Relaxed structures: Fm-3m Ac(111) on P63/mmc Ru(0001)

4 cells of Ac(111) on 9 of Ru(0001), with [1-10] along [11-20]; the film is strained by +1.2% and +1.2% in the plane and −0.5% along its normal. The learned potential PET-MAD placed the film on the substrate, for up to three pairs of terminations. DFT then relaxed up to 6 Å on each side of the interface, with the rest of the substrate held and the rest of the film rigid, and the same atoms of each slab alone.

The strained slab of Fm-3m Ac(111) alone (Ac16), relaxed in r2SCAN+rVV10:
16
Lattice="8.0975 0 0 -4.0488 7.0126 0 0 0 22.4" pbc="T T F"
Ac 0.996 2.875 6.383
Ac 5.046 2.876 6.382
Ac -1.029 6.384 6.383
Ac 3.019 6.384 6.384
Ac 1.117 0.463 9.496
Ac 5.165 0.464 9.497
Ac -0.907 3.969 9.496
Ac 3.142 3.969 9.495
Ac 1.008 2.85 12.775
Ac 5.057 2.85 12.775
Ac -1.016 6.357 12.775
Ac 3.033 6.357 12.775
Ac 3.017 1.697 15.853
Ac 7.066 1.697 15.853
Ac 0.993 5.203 15.853
Ac 5.041 5.203 15.853
